Relaxed point defects in AlIr2O6 (P321)

Each is one defect in a periodic cell, named by the atoms that it adds and removes. Nearby atoms may have rearranged, and its site needn't be the most stable one. Unless it was free, the lattice is the bulk crystal's, which may come from another functional.

One O vacancy (Al9Ir18O53, net moment 12.3 μB), relaxed in r2SCAN:
80
Lattice="8.5031 0 -4.252 -4.2515 7.3639 -4.252 4.2515 7.3639 4.252" pbc="T T T"
Ir 5.615 5.004 -6.376
Ir 1.532 7.359 -6.39
Ir 5.597 9.719 -6.404
O 1.417 5.623 -5.412
O 7.183 5.726 -5.357
O 7.062 10.51 -5.354
O 5.566 3.345 -5.337
O 5.647 8.11 -5.254
O 0.121 8.248 -5.35
O 4.21 5.775 -5.24
O 2.896 8.192 -5.248
Ir 7.021 2.527 -4.283
Ir 2.78 4.82 -4.255
Ir -1.304 7.365 -4.255
Al 4.25 7.367 -4.27
Ir 7.193 7.364 -4.254
Ir 2.767 9.912 -4.272
Al -4.233 7.35 -4.238
Ir 7.055 12.174 -4.239
O 8.448 1.588 -3.292
O 2.906 6.541 -3.28
O -2.841 6.606 -3.26
O 5.658 6.578 -3.297
O 4.208 8.954 -3.291
O 7.179 13.889 -3.251
O 1.307 4.022 -3.166
O 0.12 6.485 -3.167
O 5.553 11.379 -3.177
O 2.823 11.584 -3.181
O 5.673 1.732 -3.111
O 4.181 4.042 -3.115
O 8.614 6.462 -3.148
O -1.322 8.956 -3.1
O 7.173 8.96 -3.111
O 1.42 9.105 -3.095
O 8.43 11.386 -3.101
Al -0.002 4.914 -2.157
Ir 5.639 5.009 -2.151
Al 4.25 12.268 -2.165
Ir 1.357 2.353 -2.131
Al 4.251 2.454 -2.113
Ir 1.537 7.367 -2.132
Ir 10.044 7.38 -2.122
Ir 5.607 9.715 -2.137
Al -0.006 9.821 -2.097
Al 8.495 9.817 -2.099
Ir 1.36 12.374 -2.135
Al 8.588 4.969 -2.046
O 8.327 3.342 -1.269
O -0.097 3.317 -1.162
O 1.405 5.631 -1.157
O 7.175 5.762 -1.161
O 4.166 10.692 -1.161
O 2.93 13.134 -1.161
O 2.836 3.141 -1.09
O 5.6 3.34 -1.147
O 9.942 5.661 -1.104
O 0.119 8.24 -1.088
O 8.621 8.256 -1.088
O 7.073 10.5 -1.09
O 1.301 10.711 -1.091
O 1.396 0.75 -0.983
O 4.157 5.78 -0.994
O 5.638 8.107 -1.001
O 2.902 8.195 -0.987
O 11.428 8.155 -1.001
O -0.031 13.141 -0.979
Ir 2.771 4.815 -0.008
Al 4.247 7.361 -0.001
Ir 7.189 7.367 -0.008
Ir 2.781 9.912 -0.005
O 2.902 6.531 0.986
O 5.642 6.61 0.974
O 4.206 8.944 0.976
O 1.256 4.041 1.08
O 4.169 4.03 1.137
O 8.621 6.484 1.078
O 7.168 8.951 1.146
O 2.828 11.588 1.084
O 1.407 9.106 1.152
